Relaxed structures from a DFT study of interstitial H near the interface of amorphous Al2O3 on amorphous SiO2

They can include metastable forms and reference structures, such as a clean host or a free molecule. Learned potentials proposed many of the starting structures, and made any amorphous part.

A periodic cell (Al52HO148Si35, charge +1), relaxed in r2SCAN:
236
Lattice="11 0 0 0 11 0 0 0 24.3453" pbc="T T T"
Al 2.4 8.397 0.047
Al 5.338 1.006 0.133
Al 2.478 2.908 0.156
O 2.856 6.347 0.223
Si 7.089 7.422 0.261
O 4.205 8.71 0.336
O 1.016 1.937 0.365
O 4.059 2.166 0.51
Si 8.802 5.161 0.468
Al 5.905 4.828 0.637
O 2.415 10.292 0.591
Al 0.91 0.182 0.754
Al 10.507 2.746 0.911
O 9.356 1.54 1.163
O 7.571 4.357 1.174
O 6.021 6.555 1.187
Al 9.843 7.751 1.24
O 8.078 8.283 1.263
O 9.572 5.992 1.627
Al 3.858 9.979 1.637
O 5.138 0.194 1.73
O 1.86 8.01 1.699
O 2.595 3.678 1.782
Al 2.36 6.327 1.965
O 5.376 4.111 2.126
Al 4.127 2.933 2.209
O 10.897 3.555 2.386
O 0.616 10.851 2.497
Al 8.478 1.268 2.596
O 10.506 8.516 2.61
Al 7.388 9.096 2.848
O 7.477 10.836 2.792
Al 5.399 6.798 2.947
O 5.759 8.492 2.921
Al 1.253 9.178 2.9
Al 10.3 5.14 3.03
O 1.159 5.53 2.961
O 7.055 2.273 3.114
Al 7.083 4.114 3.051
Al 1.493 3.684 3.231
O 3.658 6.446 3.21
O 3.06 9.864 3.194
Al 5.901 0.858 3.28
O 4.39 1.966 3.643
O 8.732 4.388 3.686
Al 0.319 0.848 3.929
O 1.633 1.993 3.905
O 6.35 5.633 3.935
O 9.609 1.373 3.955
O 8.359 8.38 4.095
O 10.136 6.274 4.334
O 2.759 4.065 4.441
Al 10.178 8 4.354
O 0.972 8.527 4.529
Al 3.85 10.266 4.712
O 5.534 10.816 4.687
Al 3.015 5.751 4.821
Al 3.146 2.327 5.012
Al 9.414 2.389 5.405
O 10.857 3.38 5.373
Al 9.117 5.194 5.371
O 0.241 10.878 5.45
O 2.976 0.523 5.607
O 3.543 8.785 5.638
O 4.406 5.699 5.83
Al 6.213 5.947 5.782
Al 7.874 8.221 5.82
O 7.987 6.394 6.019
Al 1.854 8.309 6.001
O 8.365 3.649 6.055
O 7.965 10.049 6.107
Al 6.492 0.032 6.235
O 1.985 6.572 6.16
O 6.088 7.738 6.158
O 9.826 8.357 6.186
Al 9.684 10.431 6.449
Al 1.58 0.14 6.599
O 6.553 1.676 6.59
O 9.512 1.246 6.723
O 3.537 2.95 6.689
O 10.288 5.493 6.739
Al 4.714 8.515 6.921
Al 10.996 3.947 7.015
O 6.105 4.596 7.032
Al 7.112 3.166 7.164
Al 4.344 4.544 7.282
O 5.586 9.995 7.265
O 1.669 9.509 7.364
Al 9.816 6.918 7.64
O 1.263 1.463 7.692
O 1.567 4.234 7.668
Al 1.851 5.94 7.915
O 10.113 10.495 8.188
Al 10.509 1.326 8.338
Al 2.525 2.8 8.251
O 3.575 5.884 8.342
O 10.135 3.125 8.36
O 0.458 6.988 8.468
O 8.748 8.132 8.517
O 3.982 8.761 8.545
O 8.714 5.707 8.763
O 7.371 3.297 8.961
O 4.261 3.612 8.975
Al 2.415 9.397 9.029
Al 5.703 9.626 9.011
Al 8.929 9.723 9.237
Al 8.991 4.055 9.347
O 7.319 10.409 9.319
Al 7.735 7.009 9.417
O 6.213 7.932 9.623
O 5.054 0.145 9.71
Al 5.839 3.658 9.838
O 1.919 2.739 9.931
O 2.421 10.88 9.964
Al 3.733 5.346 10.135
O 1.755 5.471 10.118
O 10.832 1.05 10.178
Al 0.673 6.899 10.25
O 1.888 8.226 10.319
O 5.624 5.301 10.396
Al 6.67 0.668 10.513
Al 1.578 1.256 10.819
O 9.518 9.886 10.845
O 8.295 1.249 10.922
O 9.801 4.166 10.891
O 5.916 2.419 11.11
O 7.773 6.761 11.149
O 4 6.879 11.128
Al 4.028 10.853 11.102
Si 9.65 0.434 11.21
Al 5.856 6.985 11.229
O 10.309 7.277 11.182
Al 1.506 3.975 11.252
Si 2.938 8.004 11.625
O 3.315 4.17 11.668
O 3.699 9.345 11.866
O 5.818 10.931 11.94
O 3.091 1.009 12.054
O 0.944 2.392 12.193
O 7.602 3.994 12.224
Si 9.051 7.094 12.154
Si 9.183 4.307 12.387
Si 6.442 2.979 12.6
O 0.906 5.005 12.56
O 10.188 0.644 12.721
O 2.006 7.413 12.785
O 6.007 7.792 12.788
O 9.263 5.769 13.051
O 8.582 8.269 13.153
Si 10.79 2.031 13.317
O 5.312 3.89 13.319
Si 3.706 4.041 13.265
O 9.74 3.223 13.418
Si 6.098 0.262 13.5
O 6.862 1.709 13.515
Si 1.65 6.007 13.55
Si 3.244 1.123 13.688
Si 7.081 8.432 13.795
O 3.114 2.707 13.997
O 3.073 5.324 14.029
O 6.895 10.034 14.135
O 4.654 0.517 14.182
O 2.126 0.212 14.407
O 0.695 6.416 14.765
O 0.174 1.771 14.86
O 7.029 7.721 15.251
Si 1.077 0.639 15.563
O 0.24 10.398 16.123
Si 0.004 6.529 16.195
O 9.814 5.448 16.426
O 10.372 8 16.441
O 1.896 1.286 16.78
Si 6.854 7.83 16.84
Si 10.697 9.364 17.237
O 1.145 6.263 17.301
O 5.401 7.25 17.254
O 7.063 9.409 17.296
O 8.143 1.178 17.529
O 7.81 6.74 17.562
O 1.681 3.705 17.69
Si 8.854 5.534 17.73
O 8.214 4.019 17.918
O 3.175 8.243 17.898
O 9.435 9.98 18.018
Si 7.953 10.582 18.027
Si 1.893 2.174 18.101
Si 1.863 5.204 18.257
O 3.428 5.626 18.285
Si 4.211 7.058 18.292
O 0.725 9.054 18.434
Si 7.987 2.516 18.489
O 3.311 1.988 18.868
O 9.752 6.054 18.99
Si 2.22 8.971 18.966
O 6.501 2.3 19.13
O 0.762 1.603 19.156
O 2.754 10.457 19.21
O 7.291 10.795 19.511
O 1.12 5.21 19.715
O 9.017 2.382 19.791
Si 3.367 0.751 19.913
O 4.693 7.24 19.851
Si 6.356 0.991 20.092
O 4.87 0.45 20.303
Si 10.682 5.729 20.269
O 2.31 8.109 20.342
Si 0.817 1.308 20.76
Si 9.652 3.089 21.078
O 9.728 4.663 21.055
Si 3.642 7.521 21.059
O 2.383 1.126 21.175
O 10.927 0.08 21.285
O 10.984 6.787 21.418
O 0.124 2.583 21.484
O 6.756 1.481 21.558
O 3.341 6.208 21.944
O 4.289 8.644 22.034
O 9.907 8.933 22.15
O 8.715 2.787 22.463
Si 0.013 7.84 22.628
Si 10.1 10.47 22.551
O 8.651 0.175 22.742
Si 7.709 1.457 22.82
O 1.513 8.354 22.933
H 9.196 3.384 23.289
O 2.424 4.081 23.273
Si 3.384 5.368 23.319
Si 5.058 9.162 23.323
O 5.189 10.736 23.338
O 6.467 8.364 23.494
O 4.908 4.888 23.622
O 7.971 6.227 23.893
O 10.829 10.516 23.971
O 6.859 1.771 24.136
O 10.492 7.325 24.07
O 9.799 4.048 24.179

A periodic cell (Al52HO148Si35, net moment 1 μB), relaxed in r2SCAN:
236
Lattice="11 0 0 0 11 0 0 0 24.3453" pbc="T T T"
Al 2.38 8.408 0.031
Al 5.362 0.987 0.143
Al 2.513 2.888 0.148
O 2.899 6.305 0.197
Si 7.121 7.395 0.247
O 1.054 1.941 0.376
Si 8.895 5.131 0.416
O 4.191 8.68 0.352
O 4.079 2.137 0.531
Al 6.007 4.8 0.587
O 2.397 10.28 0.599
Al 0.896 0.202 0.768
Al 10.518 2.783 0.858
O 9.441 1.513 1.189
O 7.653 4.334 1.158
O 6.064 6.528 1.183
Al 9.842 7.756 1.222
O 8.081 8.292 1.249
O 9.563 6.024 1.633
Al 3.852 9.979 1.618
O 5.149 0.168 1.744
O 1.855 7.973 1.676
O 2.637 3.697 1.767
Al 2.388 6.292 1.924
O 5.435 4.098 2.081
Al 4.169 2.941 2.193
O 10.918 3.529 2.404
O 0.629 10.841 2.51
Al 8.508 1.252 2.579
O 10.512 8.515 2.597
Al 7.402 9.079 2.831
O 7.496 10.822 2.791
Al 5.429 6.763 2.917
O 5.787 8.457 2.946
Al 1.259 9.162 2.873
Al 7.131 4.097 3.006
Al 10.321 5.137 2.992
O 1.19 5.524 2.953
O 7.085 2.258 3.108
Al 1.516 3.671 3.2
O 3.683 6.424 3.181
O 3.07 9.838 3.182
Al 5.926 0.848 3.268
O 4.419 1.977 3.638
O 8.761 4.373 3.69
Al 0.326 0.854 3.923
O 1.659 1.98 3.891
O 6.367 5.603 3.929
O 9.606 1.342 3.972
O 8.377 8.369 4.088
O 10.164 6.256 4.327
Al 10.191 7.984 4.331
O 2.767 4.054 4.434
O 0.977 8.529 4.513
Al 3.862 10.256 4.691
O 5.545 10.812 4.682
Al 3.024 5.744 4.778
Al 3.158 2.32 4.993
Al 9.129 5.178 5.347
Al 9.415 2.361 5.412
O 10.881 3.305 5.41
O 0.248 10.878 5.455
O 2.993 0.512 5.599
O 3.555 8.778 5.627
O 4.404 5.694 5.817
Al 6.219 5.928 5.76
Al 7.883 8.204 5.803
O 8.002 6.378 6.013
Al 1.864 8.308 5.976
O 8.375 3.634 6.059
O 1.988 6.568 6.128
O 7.972 10.028 6.11
Al 6.499 0.018 6.227
O 6.1 7.717 6.162
O 9.838 8.337 6.18
Al 9.694 10.412 6.442
Al 1.594 0.135 6.588
O 6.552 1.658 6.605
O 9.496 1.221 6.74
O 3.532 2.942 6.686
O 10.297 5.466 6.728
Al 4.723 8.502 6.906
Al 10.991 3.917 7.024
O 6.101 4.584 7.024
Al 7.112 3.156 7.155
Al 4.337 4.538 7.264
O 5.592 9.982 7.26
O 1.68 9.499 7.353
Al 9.812 6.902 7.611
O 1.269 1.442 7.702
O 1.56 4.222 7.681
Al 1.844 5.935 7.855
O 10.121 10.466 8.186
Al 10.508 1.301 8.334
Al 2.522 2.791 8.251
O 3.554 5.874 8.331
O 10.135 3.1 8.372
O 0.459 6.965 8.451
O 8.75 8.112 8.509
O 3.987 8.746 8.536
O 8.712 5.687 8.751
O 7.363 3.285 8.958
O 4.25 3.609 8.974
Al 2.418 9.383 9.017
Al 5.699 9.61 9.002
Al 8.924 9.704 9.224
Al 8.986 4.038 9.34
O 7.313 10.393 9.318
Al 7.734 6.989 9.404
O 6.213 7.917 9.618
O 5.044 0.123 9.713
Al 5.832 3.648 9.829
O 1.922 2.719 9.938
O 2.417 10.858 9.97
Al 3.717 5.331 10.125
O 1.752 5.45 10.148
O 10.825 1.027 10.178
Al 0.675 6.877 10.23
O 1.888 8.208 10.305
O 5.617 5.289 10.388
Al 6.659 0.652 10.509
Al 1.57 1.235 10.821
O 9.506 9.864 10.836
O 8.285 1.229 10.923
O 9.79 4.15 10.887
O 5.905 2.41 11.105
O 7.774 6.742 11.137
O 3.998 6.863 11.122
Al 4.018 10.832 11.111
Si 9.64 0.412 11.204
Al 5.855 6.971 11.22
O 10.314 7.252 11.171
Al 1.504 3.955 11.263
Si 2.928 7.981 11.617
O 3.312 4.152 11.675
O 3.689 9.32 11.871
O 5.803 10.924 11.94
O 3.072 0.975 12.076
Si 9.053 7.075 12.141
O 0.932 2.367 12.195
O 7.59 3.987 12.217
Si 9.173 4.29 12.381
Si 6.43 2.974 12.595
O 0.894 4.962 12.585
O 10.177 0.617 12.716
O 1.99 7.383 12.767
O 6.015 7.781 12.778
O 9.258 5.752 13.043
O 8.588 8.255 13.137
Si 10.774 2.006 13.314
O 5.306 3.885 13.322
Si 3.698 4.034 13.272
O 9.719 3.195 13.405
Si 6.094 0.255 13.498
O 6.853 1.704 13.509
Si 1.629 5.989 13.556
Si 3.237 1.11 13.71
Si 7.09 8.425 13.785
O 3.113 2.697 14.003
O 3.059 5.316 14.036
O 6.906 10.029 14.114
O 4.654 0.505 14.188
O 2.134 0.221 14.47
O 0.662 6.422 14.754
O 0.147 1.748 14.855
O 7.041 7.731 15.245
Si 1.053 0.646 15.602
O 0.236 10.383 16.142
Si 10.963 6.536 16.186
O 9.782 5.444 16.411
O 10.32 8.006 16.425
O 1.805 1.33 16.833
Si 6.86 7.853 16.838
O 5.386 7.314 17.229
O 1.123 6.304 17.276
Si 10.678 9.348 17.252
O 7.088 9.428 17.291
O 8.151 1.196 17.603
O 7.782 6.732 17.552
O 1.716 3.773 17.672
Si 8.823 5.519 17.726
O 8.169 4.018 17.925
O 3.213 8.374 17.933
O 9.44 9.987 18.049
Si 1.863 2.248 18.137
Si 7.958 10.595 18.069
Si 1.855 5.27 18.252
O 3.409 5.728 18.268
Si 4.214 7.146 18.292
O 0.709 8.985 18.427
Si 7.999 2.532 18.583
O 3.297 2.012 18.853
O 9.74 6.044 18.959
Si 2.191 9.01 19.006
O 0.742 1.769 19.23
O 6.517 2.289 19.232
O 2.578 10.53 19.303
O 7.276 10.767 19.543
O 1.116 5.266 19.706
O 9.05 2.47 19.843
O 4.724 7.281 19.844
Si 3.318 0.804 19.935
Si 6.326 0.948 20.147
O 4.821 0.401 20.219
Si 10.663 5.767 20.257
O 2.33 8.103 20.344
Si 0.798 1.429 20.833
O 9.747 4.736 21.091
Si 3.663 7.516 21.057
O 2.39 1.277 21.205
Si 9.56 3.168 21.23
O 0.008 0.112 21.303
O 10.934 6.934 21.302
O 0.036 2.612 21.624
O 6.623 1.316 21.661
O 3.385 6.184 21.915
O 4.285 8.63 22.051
O 9.885 9.016 22.139
O 8.496 2.908 22.415
Si 10.979 7.896 22.59
Si 10.12 10.545 22.553
O 8.718 0.313 22.741
Si 7.703 1.555 22.819
O 1.498 8.351 22.917
H 0.755 5.384 23.077
O 2.565 4.012 23.224
Si 3.458 5.344 23.294
Si 5.055 9.134 23.346
O 5.141 10.705 23.381
O 6.464 8.34 23.499
O 4.996 4.906 23.585
O 7.99 6.201 23.883
O 10.44 7.377 24.025
O 10.847 10.511 23.979
O 6.869 1.757 24.185
O 9.99 4.134 24.224

A periodic cell (Al52HO148Si35, net moment 1 μB), relaxed in r2SCAN:
236
Lattice="11 0 0 0 11 0 0 0 24.3453" pbc="T T T"
Al 2.392 8.43 0.03
Al 5.346 1.041 0.112
Al 2.485 2.935 0.124
O 2.837 6.396 0.192
Si 7.092 7.502 0.232
O 1.012 1.968 0.295
O 4.193 8.745 0.294
Si 8.804 5.279 0.425
O 4.072 2.213 0.468
Al 5.941 4.845 0.566
O 2.394 10.318 0.559
Al 0.89 0.212 0.709
Al 10.505 2.789 0.81
O 9.348 1.605 1.114
O 7.632 4.367 1.07
O 6.061 6.577 1.146
Al 9.851 7.808 1.228
O 8.092 8.363 1.225
O 9.507 6.071 1.648
Al 3.844 10.02 1.607
O 5.125 0.23 1.71
O 2.606 3.709 1.749
O 1.864 8.051 1.688
Al 2.354 6.363 1.941
O 5.417 4.144 2.068
Al 4.149 2.974 2.171
O 10.879 3.608 2.297
O 0.602 10.893 2.46
Al 8.477 1.316 2.554
O 10.507 8.561 2.603
Al 7.39 9.142 2.823
O 7.477 10.882 2.77
O 1.142 5.564 2.919
Al 5.407 6.825 2.909
O 5.766 8.521 2.878
Al 1.249 9.223 2.883
Al 7.084 4.146 3.034
Al 10.288 5.18 3.002
O 7.058 2.314 3.093
Al 1.484 3.72 3.174
O 3.662 6.471 3.179
O 3.048 9.914 3.171
Al 5.9 0.899 3.257
O 4.39 2.021 3.624
O 8.732 4.417 3.668
Al 0.308 0.883 3.9
O 9.603 1.417 3.922
O 1.611 2.04 3.874
O 6.34 5.658 3.919
O 8.356 8.417 4.075
O 10.136 6.304 4.324
Al 10.174 8.034 4.342
O 2.735 4.107 4.411
O 0.963 8.571 4.514
Al 3.838 10.321 4.687
O 5.527 10.861 4.673
Al 3.017 5.786 4.79
Al 3.129 2.381 4.986
Al 9.392 2.417 5.382
O 10.833 3.411 5.372
Al 9.113 5.221 5.355
O 0.231 10.92 5.435
O 2.964 0.578 5.588
O 3.535 8.839 5.619
O 4.392 5.726 5.827
Al 6.201 5.973 5.766
Al 7.86 8.248 5.795
O 8.345 3.677 6.046
O 7.977 6.421 6.002
Al 1.852 8.354 5.98
O 1.975 6.611 6.129
O 6.075 7.767 6.135
O 7.95 10.075 6.1
Al 6.478 0.064 6.228
O 9.812 8.382 6.182
Al 9.671 10.461 6.429
Al 1.573 0.181 6.585
O 6.53 1.7 6.625
O 9.494 1.276 6.707
O 3.506 3.001 6.681
O 10.273 5.522 6.736
Al 4.703 8.548 6.897
Al 10.967 3.969 7.015
O 6.093 4.635 7.04
Al 7.097 3.2 7.165
Al 4.332 4.575 7.281
O 5.579 10.021 7.264
O 1.658 9.544 7.356
Al 9.8 6.947 7.633
O 1.245 1.493 7.695
O 1.53 4.269 7.687
Al 1.834 5.981 7.851
Al 2.501 2.836 8.248
O 10.089 10.524 8.175
Al 10.487 1.349 8.325
O 10.111 3.146 8.364
O 3.535 5.899 8.352
O 0.45 6.997 8.474
O 8.742 8.149 8.531
O 3.974 8.772 8.536
O 8.704 5.729 8.77
O 7.353 3.324 8.971
O 4.245 3.636 8.982
Al 2.4 9.399 9.02
Al 5.688 9.632 9.007
Al 8.916 9.745 9.227
O 7.303 10.42 9.324
Al 8.973 4.078 9.351
Al 7.722 7.029 9.427
O 5.035 0.141 9.725
O 6.2 7.949 9.661
Al 5.82 3.666 9.848
O 1.91 2.757 9.938
O 2.401 10.871 9.978
Al 3.707 5.359 10.145
O 10.813 1.067 10.174
O 1.743 5.478 10.195
Al 0.665 6.902 10.251
O 1.88 8.232 10.336
O 5.604 5.306 10.425
Al 6.652 0.664 10.522
Al 1.565 1.264 10.804
O 9.512 9.894 10.837
O 8.276 1.25 10.939
O 9.77 4.178 10.905
O 5.905 2.416 11.12
Al 4.004 10.836 11.107
Si 9.639 0.442 11.207
O 7.77 6.769 11.163
O 3.99 6.89 11.151
O 10.315 7.276 11.212
Al 1.505 3.981 11.285
Al 5.846 6.984 11.257
O 3.314 4.161 11.696
Si 2.915 8.002 11.651
O 3.666 9.348 11.914
O 5.812 10.906 11.949
O 3.094 1.023 12.045
O 0.933 2.387 12.192
Si 9.046 7.095 12.168
O 7.579 3.991 12.261
Si 9.16 4.308 12.401
Si 6.431 2.956 12.616
O 0.907 4.966 12.639
O 10.177 0.644 12.722
O 1.995 7.393 12.817
O 6.008 7.739 12.85
O 9.251 5.768 13.07
O 8.576 8.266 13.179
Si 10.78 2.034 13.314
Si 3.7 4.021 13.288
O 9.723 3.217 13.422
O 5.302 3.849 13.357
Si 6.078 0.233 13.511
O 6.851 1.678 13.525
Si 1.662 5.988 13.598
Si 3.226 1.11 13.678
Si 7.082 8.401 13.846
O 3.09 2.689 14.015
O 3.095 5.313 14.062
O 4.631 0.5 14.185
O 6.856 10.002 14.171
O 2.09 0.185 14.36
O 0.174 1.784 14.856
O 0.75 6.385 14.856
O 7.087 7.705 15.317
Si 1.065 0.628 15.533
O 0.176 10.423 16.103
Si 0.047 6.495 16.281
O 9.847 5.427 16.51
O 10.446 7.98 16.518
O 1.947 1.255 16.719
Si 6.906 7.772 16.913
O 5.471 7.107 17.288
Si 10.725 9.386 17.256
O 1.14 6.189 17.424
O 7.076 9.351 17.394
O 8.185 1.127 17.608
O 7.906 6.732 17.663
O 1.584 3.606 17.77
Si 8.871 5.45 17.804
O 3.165 8.026 17.798
O 8.167 3.963 17.861
Si 1.848 2.058 18.095
O 9.455 9.922 18.083
Si 7.971 10.537 18.115
Si 1.868 5.092 18.335
O 3.453 5.462 18.3
Si 4.234 6.903 18.276
O 0.843 9.183 18.391
Si 8.016 2.493 18.534
Si 2.345 8.925 18.845
O 3.236 1.929 18.924
O 3.122 10.325 18.938
O 0.713 1.318 19.029
O 6.532 2.276 19.17
O 9.719 5.756 19.168
O 7.292 10.773 19.587
O 9.079 2.496 19.804
O 1.18 5.127 19.817
O 4.686 7.171 19.827
Si 3.4 0.608 19.852
Si 6.383 0.998 20.174
O 2.354 8.163 20.28
O 4.878 0.517 20.4
Si 10.741 5.589 20.409
Si 0.747 1.072 20.647
O 2.274 0.677 21.041
Si 3.652 7.539 21.031
O 10.651 0.051 21.227
Si 9.757 2.938 21.198
O 0.306 2.477 21.31
O 9.938 4.538 21.404
O 0.026 6.762 21.44
O 6.824 1.517 21.606
O 3.303 6.248 21.922
O 4.328 8.668 21.971
O 9.873 8.85 22.185
O 8.976 2.478 22.541
Si 0.043 7.828 22.644
Si 9.967 10.403 22.568
Si 7.783 1.406 22.881
O 1.527 8.396 22.896
O 8.47 10.947 22.851
H 10.131 4.424 23.125
O 2.405 4.124 23.25
Si 3.37 5.411 23.3
Si 5.045 9.214 23.287
O 5.134 10.788 23.304
O 6.462 8.437 23.466
O 4.899 4.942 23.581
O 8.003 6.338 23.834
O 10.809 10.539 23.92
O 9.99 4.314 24.111
O 10.571 7.3 24.103
O 6.884 1.769 24.162

A periodic cell (Al52HO148Si35, charge -1), relaxed in r2SCAN:
236
Lattice="11 0 0 0 11 0 0 0 24.3453" pbc="T T T"
O 2.957 6.22 0.148
Al 2.412 8.18 0.09
Al 5.236 1.069 0.155
Al 2.332 3.126 0.18
H 0.974 4.104 0.262
Si 7.112 7.456 0.265
O 4.205 8.623 0.348
Si 8.863 5.146 0.421
O 1.176 1.81 0.458
O 3.997 2.248 0.604
Al 6.007 4.87 0.626
O 2.313 10.067 0.685
Al 0.893 0.128 0.788
Al 10.716 2.927 0.776
O 9.559 1.649 1.157
O 7.627 4.402 1.216
O 6.055 6.597 1.208
Al 9.86 7.726 1.211
O 8.108 8.308 1.27
O 9.61 5.995 1.633
Al 3.848 9.943 1.592
O 5.099 0.184 1.741
O 1.863 7.74 1.719
O 2.685 3.939 1.882
Al 2.429 6.014 1.926
O 5.432 4.159 2.115
Al 4.152 3.014 2.22
Al 8.559 1.319 2.487
O 10.941 3.566 2.454
O 0.635 10.773 2.534
O 10.536 8.489 2.572
O 7.521 10.874 2.713
Al 1.311 9.075 2.808
Al 7.424 9.132 2.818
Al 5.436 6.795 2.938
Al 7.134 4.123 3.017
Al 10.336 5.143 3.039
O 5.816 8.489 2.981
O 7.107 2.286 3.079
Al 5.946 0.875 3.222
O 1.239 5.529 3.212
O 3.721 6.373 3.18
O 3.101 9.769 3.171
Al 1.488 3.666 3.331
O 4.445 2.012 3.646
O 8.766 4.354 3.738
Al 0.333 0.825 3.892
O 9.618 1.348 3.941
O 1.681 1.948 3.9
O 6.401 5.646 3.956
O 8.396 8.454 4.097
O 10.083 6.307 4.322
Al 10.199 8.027 4.311
O 2.782 4.009 4.535
O 0.978 8.546 4.496
Al 2.965 5.737 4.739
Al 3.889 10.246 4.657
O 5.568 10.837 4.656
Al 3.199 2.296 5.009
Al 9.426 2.411 5.346
O 10.911 3.339 5.378
Al 9.095 5.223 5.359
O 0.253 10.887 5.456
O 3.024 0.495 5.597
O 3.553 8.791 5.625
O 4.37 5.714 5.809
Al 6.191 5.963 5.765
Al 7.883 8.241 5.798
Al 1.86 8.327 5.952
O 8.403 3.662 6.096
O 7.989 6.421 6.059
O 1.968 6.591 6.124
O 7.966 10.06 6.135
Al 6.49 0.047 6.213
O 6.09 7.752 6.157
O 9.841 8.365 6.185
Al 9.694 10.457 6.418
Al 1.607 0.142 6.571
O 6.546 1.682 6.617
O 9.514 1.27 6.697
O 3.561 2.914 6.729
O 10.301 5.493 6.716
Al 4.713 8.528 6.9
Al 10.989 3.94 6.998
O 6.088 4.605 7.021
Al 7.112 3.181 7.15
Al 4.32 4.554 7.246
O 5.576 10.014 7.252
O 1.679 9.507 7.351
Al 9.811 6.937 7.584
O 1.277 1.446 7.696
O 1.56 4.235 7.67
Al 1.836 5.955 7.819
Al 2.516 2.799 8.246
O 10.101 10.509 8.169
Al 10.508 1.329 8.301
O 3.537 5.896 8.328
O 10.15 3.125 8.367
O 0.457 6.971 8.451
O 8.756 8.132 8.513
O 3.99 8.763 8.541
O 8.719 5.705 8.75
O 7.364 3.305 8.958
O 4.243 3.654 9.001
Al 2.411 9.384 9.009
Al 5.692 9.628 8.991
Al 8.915 9.731 9.201
Al 8.991 4.057 9.326
O 7.303 10.412 9.315
Al 7.742 7.007 9.398
O 6.217 7.933 9.617
O 5.033 0.134 9.718
Al 5.836 3.667 9.83
O 1.926 2.722 9.938
O 2.407 10.852 9.978
Al 3.716 5.331 10.108
O 10.818 1.046 10.164
O 1.75 5.449 10.172
Al 0.675 6.874 10.221
O 1.887 8.208 10.306
O 5.627 5.305 10.398
Al 6.65 0.662 10.508
Al 1.562 1.237 10.809
O 9.504 9.877 10.815
O 8.276 1.238 10.925
O 9.773 4.154 10.887
O 5.905 2.422 11.107
O 7.782 6.755 11.132
O 3.997 6.866 11.117
Al 4.007 10.826 11.11
Si 9.636 0.423 11.187
Al 5.855 6.981 11.21
O 10.329 7.255 11.182
Al 1.514 3.956 11.269
Si 2.923 7.977 11.617
O 3.316 4.149 11.689
O 3.678 9.32 11.883
O 5.801 10.922 11.94
O 3.076 0.98 12.074
Si 9.058 7.08 12.136
O 0.933 2.361 12.193
O 7.583 3.995 12.243
Si 9.169 4.293 12.383
Si 6.426 2.973 12.601
O 0.894 4.944 12.603
O 10.171 0.617 12.702
O 1.992 7.372 12.773
O 6.017 7.783 12.773
O 9.258 5.757 13.042
O 8.592 8.262 13.132
Si 10.77 2.001 13.307
O 5.301 3.874 13.342
Si 3.694 4.029 13.283
O 9.721 3.195 13.403
Si 6.091 0.25 13.497
O 6.851 1.699 13.51
Si 1.627 5.98 13.564
Si 3.235 1.107 13.706
Si 7.094 8.421 13.78
O 3.106 2.691 14.012
O 3.058 5.311 14.05
O 6.9 10.023 14.118
O 4.652 0.502 14.19
O 2.13 0.211 14.457
O 0.136 1.728 14.848
O 0.655 6.406 14.762
O 7.054 7.711 15.232
Si 1.051 0.629 15.594
O 0.247 10.356 16.131
Si 10.955 6.516 16.195
O 9.774 5.426 16.432
O 10.31 7.988 16.42
O 1.802 1.317 16.819
Si 6.848 7.825 16.824
O 5.362 7.29 17.179
Si 10.674 9.33 17.243
O 1.116 6.29 17.282
O 7.075 9.401 17.273
O 8.111 1.177 17.583
O 1.724 3.757 17.639
O 7.759 6.704 17.554
Si 8.817 5.505 17.753
O 3.181 8.346 17.887
O 8.168 4 17.955
O 9.43 9.982 18.014
Si 7.941 10.574 18.049
Si 1.862 2.236 18.125
Si 1.845 5.244 18.252
O 3.397 5.716 18.278
Si 4.2 7.138 18.261
O 0.691 8.966 18.429
Si 8.004 2.499 18.595
O 3.3 2.009 18.835
O 9.734 6.063 18.974
Si 2.188 9.001 18.978
O 0.747 1.757 19.22
O 2.577 10.528 19.22
O 6.539 2.261 19.283
O 7.276 10.725 19.526
O 1.084 5.195 19.688
O 9.092 2.395 19.808
O 4.743 7.322 19.789
Si 3.314 0.782 19.899
O 4.815 0.358 20.159
Si 6.325 0.892 20.156
Si 10.644 5.706 20.274
O 2.358 8.126 20.332
Si 0.801 1.423 20.831
O 9.667 4.677 21.037
Si 3.71 7.549 21.035
O 2.389 1.224 21.174
Si 9.551 3.104 21.217
O 10.968 0.137 21.31
O 10.991 6.792 21.376
O 0.062 2.633 21.602
O 6.592 1.169 21.689
O 3.462 6.202 21.863
O 4.364 8.655 22.008
O 9.991 8.965 22.071
O 8.473 2.765 22.352
Si 0.044 7.84 22.598
Si 10.124 10.491 22.558
O 8.68 0.181 22.773
Si 7.682 1.444 22.841
O 1.572 8.242 22.935
O 2.849 3.925 23.079
Si 3.594 5.317 23.214
Si 5.028 9.175 23.358
O 4.958 10.749 23.431
O 5.162 5.026 23.524
O 6.485 8.462 23.545
O 7.978 6.261 23.916
O 10.465 7.352 24.02
O 10.84 10.45 23.981
O 9.8 4.097 24.118
O 6.827 1.688 24.189
